Relaxed structures from a DFT study of interstitial Ni at the threading screw (c-type) dislocation in GaN (P63mc)

They can include metastable forms and reference structures, such as a clean host or a free molecule. Learned potentials proposed many of the starting structures, and made any amorphous part.

The defect in the dipole's cell (Ga336N336Ni), relaxed in r2SCAN:
673
Lattice="17.5781 -19.2567 2.5678 20.6375 19.2567 -2.5087 0 0 10.3674" pbc="T T T"
N 15.402 13.281 -1.384
N 16.973 10.528 -1.337
N 23.313 10.571 -1.305
N 24.9 13.33 -1.288
N 20.141 10.554 -1.242
N 18.555 13.311 -1.178
N 21.727 13.326 -1.154
N 23.305 16.092 -0.982
Ga 13.75 8.694 -0.919
Ga 26.521 8.733 -0.89
N 20.137 16.08 -0.931
Ga 15.354 11.44 -0.796
Ga 15.342 5.948 -0.663
Ga 24.903 6.011 -0.689
Ga 16.942 8.698 -0.685
Ga 23.323 8.738 -0.671
Ga 24.927 11.478 -0.731
Ga 20.133 8.719 -0.601
Ga 18.538 11.458 -0.614
Ga 21.731 11.473 -0.594
Ga 16.945 14.203 -0.556
Ga 18.537 5.963 -0.517
Ga 21.725 5.981 -0.524
Ga 23.327 14.221 -0.503
Ga 23.308 3.244 -0.372
Ga 20.135 14.211 -0.448
Ga 16.947 3.213 -0.337
Ga 20.134 3.226 -0.295
N 4.255 3.241 -0.245
Ga 18.547 16.955 -0.217
Ga 21.721 16.964 -0.211
Ga 12.197 0.462 0.016
Ga 15.378 0.467 -0.016
Ga 18.555 0.47 -0.011
Ga 21.713 0.482 -0.013
N 7.499 3.23 0.059
N 32.807 3.209 0.056
N 9.266 0.389 0.232
Ga 2.641 2.289 0.242
Ga 23.374 -2.271 0.349
Ga 5.833 2.286 0.357
Ga 34.464 2.263 0.432
N 28.281 -3.183 0.473
Ga 13.822 -2.284 0.476
N 9.053 5.948 0.5
N 31.23 5.967 0.494
Ga 26.581 -2.265 0.58
Ni 29.583 0.102 0.726
N 29.562 3.226 0.678
N 10.619 8.7 0.692
N 29.658 8.735 0.74
Ga 24.975 -5.026 0.765
N 8.95 -3.146 0.776
Ga 31.243 2.306 0.787
N 10.741 3.214 0.805
N 7.433 -5.924 0.921
Ga 12.243 -5.023 0.907
Ga 10.635 -2.243 0.936
Ga 9.053 2.385 0.872
Ga 7.396 5.031 0.873
Ga 32.876 5.028 0.878
N 28.057 5.981 0.928
N 12.221 5.944 0.968
N 13.792 8.695 1.037
Ga 10.651 -7.77 1.144
Ga 26.565 -7.79 1.072
Ga 8.986 7.776 1.146
N 26.483 8.74 1.066
Ga 28.156 -5.008 1.176
N 31.454 -3.216 1.171
N 15.394 11.434 1.158
N 24.899 11.501 1.224
N 5.821 -3.164 1.319
N 26.443 3.245 1.315
Ga 29.698 5.041 1.332
N 15.369 5.921 1.293
N 24.88 5.985 1.264
N 16.963 8.686 1.269
N 23.304 8.735 1.282
N 18.552 11.467 1.34
Ga 29.74 -7.798 1.445
Ga 9.065 -4.984 1.364
N 13.797 3.137 1.432
Ga 10.583 5.023 1.388
N 18.546 5.935 1.438
N 21.718 5.957 1.43
N 20.133 8.712 1.353
N 21.723 11.487 1.359
N 16.977 14.227 1.399
Ga 7.479 -7.769 1.499
N 34.553 -3.177 1.548
N 27.879 0.487 1.478
Ga 12.163 7.785 1.533
Ga 28.112 7.815 1.546
N 20.139 14.239 1.505
N 23.311 14.255 1.452
Ga 29.887 -2.237 1.635
N 16.964 3.167 1.62
N 23.305 3.196 1.582
Ga 13.756 10.533 1.646
Ga 31.353 -5.068 1.693
N 7.171 -0.372 1.665
N 20.139 3.183 1.661
Ga 26.523 10.572 1.716
N 18.552 16.996 1.739
N 21.719 17.003 1.744
Ga 5.88 -5.031 1.787
N 4.182 -0.391 1.813
Ga 28.052 2.321 1.833
Ga 26.506 5.097 1.809
Ga 15.346 7.781 1.836
Ga 24.92 7.83 1.843
Ga 7.403 -2.253 1.891
N 1.064 -0.411 1.867
N 33.11 -0.363 1.915
N 36.163 -0.414 1.945
N 15.406 0.395 1.939
N 18.573 0.419 1.944
N 21.742 0.428 1.942
N 24.909 0.418 1.897
Ga 13.75 5.027 1.863
Ga 16.952 10.523 1.895
Ga 23.331 10.569 1.927
Ga 15.375 13.246 1.852
Ga 24.931 13.321 1.94
N 12.249 0.291 1.971
Ga 12.227 2.22 2.049
Ga 18.542 7.791 1.993
Ga 21.733 7.811 1.994
Ga 20.139 10.55 1.989
Ga 16.946 5.042 2.089
Ga 20.138 5.053 2.149
Ga 23.326 5.069 2.064
Ga 18.544 13.288 2.051
Ga 21.735 13.305 2.076
Ga 4.259 -2.28 2.195
N 20.196 -2.329 2.241
Ga 32.961 -2.272 2.193
Ga 24.914 2.322 2.231
N 2.634 2.353 2.199
Ga 23.328 16.058 2.246
N 15.402 -16.029 2.336
N 18.618 -16.021 2.265
N 17.009 -2.338 2.267
N 23.391 -2.329 2.306
N 30.276 -0.422 2.269
Ga 8.811 0.345 2.308
Ga 15.376 2.288 2.309
N 5.814 2.38 2.306
Ga 20.134 16.041 2.298
N 13.833 -2.362 2.428
Ga 18.554 2.3 2.382
Ga 21.735 2.311 2.37
N 34.485 2.357 2.394
N 17.006 -13.289 2.516
N 20.216 -13.284 2.516
N 18.608 -5.074 2.474
N 21.803 -5.069 2.517
N 18.609 -10.55 2.609
N 17.009 -7.814 2.628
N 20.21 -7.81 2.61
N 15.415 -5.082 2.579
N 26.618 -2.344 2.552
Ga 26.541 -0.411 2.649
Ga 2.629 0.464 2.602
Ga 5.73 0.475 2.589
N 13.795 -13.291 2.674
N 23.427 -13.291 2.692
N 15.405 -10.553 2.692
N 21.815 -10.549 2.682
N 23.409 -7.807 2.746
N 24.999 -5.06 2.718
Ga 13.842 -0.46 2.746
Ga 16.995 -0.454 2.688
Ga 20.163 -0.447 2.681
Ga 23.334 -0.437 2.687
Ga 34.63 0.456 2.743
Ga 37.718 0.458 2.692
N 31.305 2.446 2.729
Ga 17.025 -16.972 2.824
N 13.812 -7.817 2.797
N 8.969 2.271 2.828
N 7.425 5.06 2.826
N 32.869 5.109 2.832
N 25.015 -10.558 2.912
N 12.201 -10.538 2.919
N 12.231 -5.091 2.859
N 10.679 -2.421 2.896
Ga 31.715 0.587 2.873
N 26.596 -7.814 3.027
Ga 18.607 -3.204 2.964
Ga 21.788 -3.195 2.99
Ga 4.213 3.214 2.983
Ga 15.423 -14.225 3.146
Ga 18.613 -14.22 3.071
N 10.61 -7.77 3.101
N 28.185 -5.089 3.13
Ga 15.439 -3.212 3.06
Ga 24.98 -3.17 3.146
Ga 10.719 -0.535 3.106
N 9.032 7.765 3.104
Ga 21.797 -14.221 3.151
Ga 17.018 -11.47 3.245
Ga 20.203 -11.466 3.243
Ga 17.024 -5.962 3.198
Ga 20.202 -5.955 3.171
Ga 15.43 -8.72 3.344
Ga 18.612 -8.713 3.255
Ga 21.794 -8.71 3.317
Ga 23.382 -5.947 3.295
N 9.011 -4.99 3.325
Ga 7.383 3.18 3.273
Ga 32.932 3.251 3.291
N 10.629 4.97 3.35
N 29.644 5.03 3.29
Ga 13.83 -11.467 3.4
Ga 23.384 -11.471 3.401
N 29.785 -7.804 3.401
Ga 13.851 -5.975 3.382
Ga 12.301 -3.241 3.362
Ga 24.969 -8.72 3.53
N 7.435 -7.752 3.457
N 12.205 7.751 3.491
N 28.071 7.798 3.503
Ga 12.239 -8.704 3.575
Ga 26.542 -5.968 3.588
N 31.426 -5.107 3.641
N 29.876 -2.559 3.563
N 13.792 10.526 3.602
Ga 10.651 -11.464 3.692
Ga 10.655 -5.933 3.728
N 5.847 -4.979 3.746
Ga 28.147 -3.262 3.687
Ga 8.981 5.924 3.725
Ga 31.295 5.951 3.719
N 26.489 10.568 3.672
N 27.977 2.274 3.781
N 13.796 4.985 3.821
N 26.459 5.062 3.761
N 15.377 7.764 3.792
N 24.893 7.814 3.796
N 16.967 10.535 3.848
N 15.379 13.299 3.805
Ga 9.065 -8.692 3.905
Ga 28.148 -8.718 3.864
N 7.432 -2.17 3.85
Ga 29.672 3.191 3.886
N 18.552 7.781 3.945
N 21.723 7.8 3.947
Ga 10.572 8.696 3.919
N 20.138 10.556 3.943
N 23.312 10.57 3.88
N 24.897 13.331 3.896
Ga 29.745 -5.971 4.028
Ga 9.082 -3.165 3.982
N 12.241 2.176 3.994
Ga 10.566 3.137 3.997
N 16.964 5.012 4.043
N 23.301 5.045 4.018
Ga 29.704 8.722 3.968
N 18.546 13.317 4.006
N 21.722 13.328 4.03
Ga 7.48 -5.928 4.149
N 32.981 -2.257 4.141
Ga 29.806 -0.674 4.1
N 20.136 5.029 4.102
N 4.259 -2.232 4.151
N 24.866 2.287 4.183
Ga 12.154 5.931 4.195
Ga 28.113 5.97 4.159
N 23.296 16.094 4.203
N 15.38 2.246 4.263
N 18.552 2.265 4.336
N 21.72 2.276 4.324
Ga 13.749 8.697 4.265
Ga 26.522 8.73 4.294
N 20.118 16.087 4.254
Ga 31.397 -3.327 4.408
Ga 15.345 11.45 4.388
Ga 5.901 -3.175 4.545
N 5.856 0.537 4.521
Ga 26.496 3.262 4.527
Ga 15.343 5.949 4.52
Ga 24.914 5.997 4.495
Ga 16.94 8.702 4.499
Ga 23.325 8.734 4.513
Ga 24.926 11.478 4.453
N 16.969 -0.492 4.642
N 20.145 -0.485 4.634
N 23.297 -0.484 4.639
N 26.4 -0.477 4.632
N 2.658 0.503 4.554
N 37.696 0.495 4.646
Ga 20.133 8.72 4.583
Ga 18.535 11.461 4.571
Ga 21.73 11.474 4.59
Ga 16.933 14.208 4.626
N 13.773 -0.51 4.702
N 34.53 0.484 4.702
Ga 13.741 3.2 4.655
Ga 18.538 5.964 4.667
Ga 21.728 5.981 4.659
Ga 20.128 14.214 4.736
Ga 23.324 14.223 4.681
N 17.031 -16.911 4.782
Ga 34.525 -3.228 4.768
Ga 28.02 0.497 4.841
N 31.376 0.454 4.794
Ga 16.949 3.214 4.847
Ga 23.318 3.245 4.81
N 18.591 -3.229 4.919
N 21.792 -3.227 4.947
Ga 7.511 -0.404 4.905
N 4.257 3.241 4.939
Ga 20.137 3.226 4.889
N 18.613 -14.17 5.025
N 15.388 -3.234 5.016
Ga 4.269 -0.45 5.049
Ga 18.519 16.954 4.972
Ga 21.709 16.964 4.974
N 15.419 -14.167 5.102
N 21.807 -14.166 5.105
N 20.206 -5.966 5.125
N 24.995 -3.23 5.108
Ga 1.076 -0.462 5.102
N 10.465 -0.407 5.086
Ga 24.87 0.513 5.101
N 17.01 -11.437 5.199
N 20.21 -11.437 5.195
N 18.609 -8.703 5.208
N 17.002 -5.967 5.152
Ga 32.938 -0.508 5.185
Ga 36.12 -0.479 5.188
Ga 12.197 0.462 5.2
Ga 15.379 0.467 5.167
Ga 18.559 0.471 5.173
Ga 21.727 0.482 5.167
N 7.5 3.23 5.243
N 32.838 3.224 5.246
N 15.405 -8.701 5.298
N 21.811 -8.707 5.271
N 13.794 -5.963 5.339
N 23.41 -5.97 5.251
N 12.165 -3.207 5.325
N 23.41 -11.452 5.355
N 13.811 -11.43 5.354
N 9.265 0.389 5.417
Ga 2.644 2.289 5.427
Ga 18.622 -16.043 5.494
N 12.199 -8.7 5.531
N 25.01 -8.726 5.487
N 26.604 -5.976 5.549
Ga 17.002 -2.284 5.496
Ga 20.185 -2.28 5.469
Ga 23.368 -2.267 5.532
Ga 5.835 2.286 5.541
Ga 15.452 -16.042 5.562
N 10.61 -11.459 5.649
Ga 34.484 2.269 5.613
Ga 17.025 -13.293 5.746
Ga 20.202 -13.292 5.746
N 10.59 -5.934 5.687
Ga 18.606 -5.035 5.704
Ga 21.791 -5.032 5.746
N 28.209 -3.215 5.651
Ga 13.822 -2.283 5.66
Ga 26.541 -2.263 5.739
N 9.054 5.948 5.684
N 31.239 5.964 5.678
Ga 18.611 -10.541 5.84
N 28.196 -8.732 5.822
Ga 20.203 -7.788 5.841
Ga 15.423 -5.038 5.81
N 29.618 3.192 5.846
Ga 13.852 -13.281 5.905
Ga 23.381 -13.303 5.919
Ga 15.43 -10.539 5.922
Ga 21.794 -10.543 5.912
N 9.021 -8.697 5.861
Ga 17.019 -7.789 5.859
Ga 24.968 -5.026 5.947
Ga 31.291 2.206 5.886
N 10.62 8.699 5.875
N 29.659 8.73 5.924
Ga 13.833 -7.789 6.027
Ga 23.386 -7.79 5.975
N 29.788 -5.96 5.987
N 8.948 -3.146 5.961
N 10.741 3.213 5.989
Ga 24.977 -10.559 6.14
Ga 12.24 -10.541 6.147
N 7.431 -5.924 6.105
Ga 12.242 -5.022 6.091
Ga 10.634 -2.243 6.12
Ga 9.054 2.384 6.056
Ga 7.396 5.031 6.057
Ga 32.882 5.021 6.066
N 28.073 5.96 6.115
N 12.222 5.943 6.152
N 13.793 8.694 6.22
N 26.488 8.732 6.25
Ga 10.65 -7.769 6.328
Ga 26.559 -7.797 6.255
N 31.381 -3.174 6.34
Ga 8.986 7.776 6.33
N 15.39 11.442 6.341
Ga 28.13 -5.033 6.356
N 24.894 5.966 6.448
N 24.901 11.498 6.408
Ga 9.064 -4.983 6.548
N 5.817 -3.163 6.504
N 26.477 3.189 6.48
Ga 29.72 5.012 6.505
N 15.37 5.92 6.477
N 16.963 8.689 6.453
N 20.135 8.711 6.536
N 23.309 8.728 6.466
N 18.552 11.468 6.524
N 21.724 11.485 6.543
Ga 29.738 -7.796 6.626
Ga 29.691 -2.264 6.639
N 13.798 3.137 6.616
Ga 10.584 5.023 6.572
N 18.547 5.936 6.621
N 21.723 5.953 6.614
N 16.976 14.23 6.58
N 23.311 14.254 6.636
Ga 7.478 -7.769 6.684
N 34.517 -3.166 6.727
Ga 12.164 7.784 6.717
Ga 28.117 7.802 6.728
N 20.138 14.24 6.689
N 7.166 -0.371 6.85
N 28.175 0.372 6.846
N 16.966 3.167 6.804
N 20.144 3.182 6.844
N 23.321 3.19 6.768
Ga 13.758 10.531 6.831
Ga 31.321 -5.042 6.875
Ga 26.524 10.567 6.899
N 18.545 16.996 6.924
N 21.717 17.003 6.928
Ga 5.878 -5.03 6.972
N 4.171 -0.391 6.998
Ga 28.122 2.321 6.962
Ga 13.75 5.027 7.047
Ga 26.521 5.065 6.977
Ga 15.346 7.781 7.02
Ga 24.926 7.818 7.024
Ga 15.369 13.257 7.031
Ga 7.4 -2.252 7.075
N 1.034 -0.409 7.055
N 36.081 -0.413 7.142
N 15.407 0.395 7.122
N 18.576 0.419 7.128
N 21.751 0.426 7.123
N 24.924 0.42 7.062
Ga 16.951 10.527 7.078
Ga 23.333 10.565 7.109
Ga 24.931 13.319 7.124
N 32.882 -0.383 7.155
N 29.443 -0.315 7.194
N 12.249 0.291 7.155
Ga 12.228 2.22 7.233
Ga 23.331 5.064 7.248
Ga 18.543 7.792 7.176
Ga 21.735 7.809 7.177
Ga 20.139 10.549 7.173
Ga 18.543 13.289 7.235
Ga 16.947 5.042 7.273
Ga 20.14 5.053 7.333
Ga 21.735 13.305 7.259
N 18.623 -16.019 7.45
Ga 4.253 -2.279 7.379
N 20.199 -2.328 7.425
Ga 32.899 -2.309 7.381
Ga 24.93 2.316 7.421
N 2.626 2.352 7.383
Ga 23.327 16.058 7.43
N 15.417 -16.022 7.519
N 17.01 -2.338 7.451
N 23.399 -2.329 7.492
Ga 8.808 0.345 7.494
Ga 15.377 2.288 7.493
N 5.81 2.38 7.49
Ga 20.131 16.043 7.481
N 13.834 -2.362 7.611
Ga 18.557 2.3 7.566
Ga 21.741 2.31 7.552
N 34.452 2.342 7.57
N 17.01 -13.286 7.701
N 20.218 -13.283 7.7
N 18.608 -5.073 7.658
N 21.804 -5.068 7.7
N 26.623 -2.384 7.716
N 18.61 -10.548 7.793
N 17.01 -7.813 7.812
N 20.21 -7.809 7.794
N 15.416 -5.081 7.763
Ga 26.485 -0.471 7.806
Ga 2.611 0.463 7.785
Ga 5.723 0.475 7.773
N 13.801 -13.286 7.862
N 23.428 -13.292 7.876
N 15.406 -10.551 7.876
N 21.816 -10.549 7.866
N 23.409 -7.808 7.93
N 24.998 -5.065 7.903
Ga 13.842 -0.46 7.93
Ga 16.997 -0.454 7.871
Ga 20.166 -0.447 7.864
Ga 23.339 -0.437 7.871
Ga 34.501 0.443 7.918
Ga 37.67 0.454 7.875
N 31.235 2.363 7.897
Ga 17.033 -16.971 8.01
N 13.812 -7.817 7.981
N 12.231 -5.091 8.043
Ga 31.35 0.495 7.99
N 8.967 2.271 8.012
N 7.424 5.06 8.01
N 32.846 5.064 8.023
N 25.015 -10.559 8.096
N 12.202 -10.538 8.103
Ga 18.609 -3.203 8.148
N 10.679 -2.421 8.08
N 26.595 -7.818 8.211
Ga 15.44 -3.211 8.243
Ga 21.791 -3.194 8.175
Ga 4.208 3.213 8.166
Ga 15.428 -14.223 8.333
Ga 18.615 -14.219 8.256
Ga 21.798 -14.22 8.336
N 10.61 -7.772 8.285
N 28.187 -5.112 8.314
Ga 24.983 -3.18 8.342
Ga 10.719 -0.535 8.288
N 9.032 7.765 8.288
Ga 17.019 -11.469 8.43
Ga 20.203 -11.466 8.427
Ga 18.612 -8.712 8.439
Ga 17.024 -5.962 8.382
Ga 20.203 -5.954 8.355
Ga 15.43 -8.719 8.529
Ga 21.793 -8.71 8.501
Ga 23.38 -5.95 8.479
N 9.011 -4.991 8.509
Ga 12.301 -3.241 8.545
Ga 7.381 3.18 8.456
Ga 32.875 3.186 8.457
N 10.628 4.97 8.533
N 29.638 5.026 8.469
Ga 13.831 -11.467 8.585
Ga 23.384 -11.471 8.585
N 7.435 -7.754 8.641
N 29.787 -7.809 8.583
Ga 13.852 -5.975 8.566
N 29.881 -2.544 8.597
Ga 24.968 -8.722 8.715
N 12.205 7.75 8.675
N 28.071 7.801 8.685
Ga 12.239 -8.705 8.759
Ga 26.538 -5.977 8.78
N 31.41 -5.082 8.826
N 13.794 10.523 8.787
Ga 10.652 -11.468 8.875
Ga 10.655 -5.934 8.911
N 5.847 -4.98 8.93
Ga 28.154 -3.302 8.873
N 27.92 2.35 8.91
N 26.446 5.083 8.932
Ga 8.981 5.924 8.908
Ga 31.288 5.944 8.903
N 26.49 10.568 8.855
Ga 28.149 -8.72 9.048
N 7.432 -2.171 9.034
N 13.795 4.985 9.004
N 15.377 7.762 8.975
N 24.89 7.821 8.977
Ga 9.065 -8.695 9.088
Ga 29.479 -0.799 9.087
Ga 29.639 3.205 9.092
N 18.554 7.778 9.129
N 21.723 7.799 9.13
Ga 10.572 8.696 9.103
Ga 29.75 -5.984 9.219
Ga 9.082 -3.165 9.165
N 12.24 2.176 9.178
Ga 10.565 3.137 9.181
N 16.964 5.012 9.227
N 23.299 5.044 9.202
Ga 29.704 8.722 9.151
Ga 7.48 -5.93 9.332
N 32.972 -2.267 9.327
N 4.259 -2.232 9.335
N 20.135 5.028 9.286
Ga 28.107 5.978 9.339
N 15.378 2.246 9.446
N 24.863 2.282 9.377
Ga 12.153 5.93 9.379
N 18.55 2.264 9.519
N 21.714 2.274 9.505
Ga 31.367 -3.298 9.6
Ga 5.9 -3.176 9.728
N 26.314 -0.535 9.734
N 2.654 0.503 9.736
N 5.855 0.536 9.705
Ga 26.455 3.319 9.73
N 16.967 -0.493 9.825
N 20.138 -0.487 9.817
N 23.276 -0.489 9.822
N 37.683 0.495 9.825
Ga 13.74 3.2 9.839
N 13.772 -0.51 9.886
N 34.493 0.491 9.859
Ga 27.739 0.69 9.931
N 17.014 -16.916 9.965
Ga 34.518 -3.229 9.959
N 31.217 0.353 9.988
N 18.592 -3.231 10.103
N 21.795 -3.229 10.131
Ga 7.511 -0.403 10.088
N 18.608 -14.174 10.21
N 15.388 -3.235 10.199
Ga 4.266 -0.449 10.231
N 15.409 -14.182 10.287
N 21.804 -14.167 10.289
N 17.001 -5.97 10.336
N 20.207 -5.968 10.309
N 25.015 -3.226 10.304
Ga 1.068 -0.46 10.281
Ga 32.902 -0.499 10.344
N 10.466 -0.406 10.269
Ga 24.838 0.498 10.311
N 17.007 -11.443 10.383
N 20.209 -11.439 10.379
N 18.608 -8.705 10.392
N 23.414 -5.969 10.436
Ga 36.096 -0.47 10.359
N 23.41 -11.451 10.539
N 13.804 -11.447 10.54
N 15.403 -8.708 10.483
N 21.812 -8.707 10.455
N 13.794 -5.965 10.522
N 12.165 -3.207 10.509
Ga 15.425 -16.059 10.746
Ga 18.61 -16.049 10.678
N 12.199 -8.704 10.715
N 25.013 -8.722 10.671
N 26.618 -5.966 10.737
Ga 17.002 -2.285 10.68
Ga 20.187 -2.282 10.653
N 10.609 -11.465 10.833
Ga 17.016 -13.301 10.93
Ga 20.198 -13.295 10.93
N 10.591 -5.935 10.87
Ga 18.606 -5.037 10.888
Ga 21.792 -5.033 10.93
Ga 18.608 -10.544 11.023
N 9.022 -8.698 11.044
N 28.199 -8.732 11.005
Ga 17.017 -7.792 11.043
Ga 20.202 -7.789 11.025
Ga 15.423 -5.039 10.993
Ga 13.834 -13.305 11.085
Ga 23.379 -13.303 11.103
Ga 15.424 -10.548 11.106
Ga 21.793 -10.544 11.096
Ga 13.832 -7.792 11.211
Ga 23.387 -7.79 11.159
N 29.802 -5.964 11.175
Ga 24.978 -10.557 11.324
Ga 12.239 -10.546 11.33
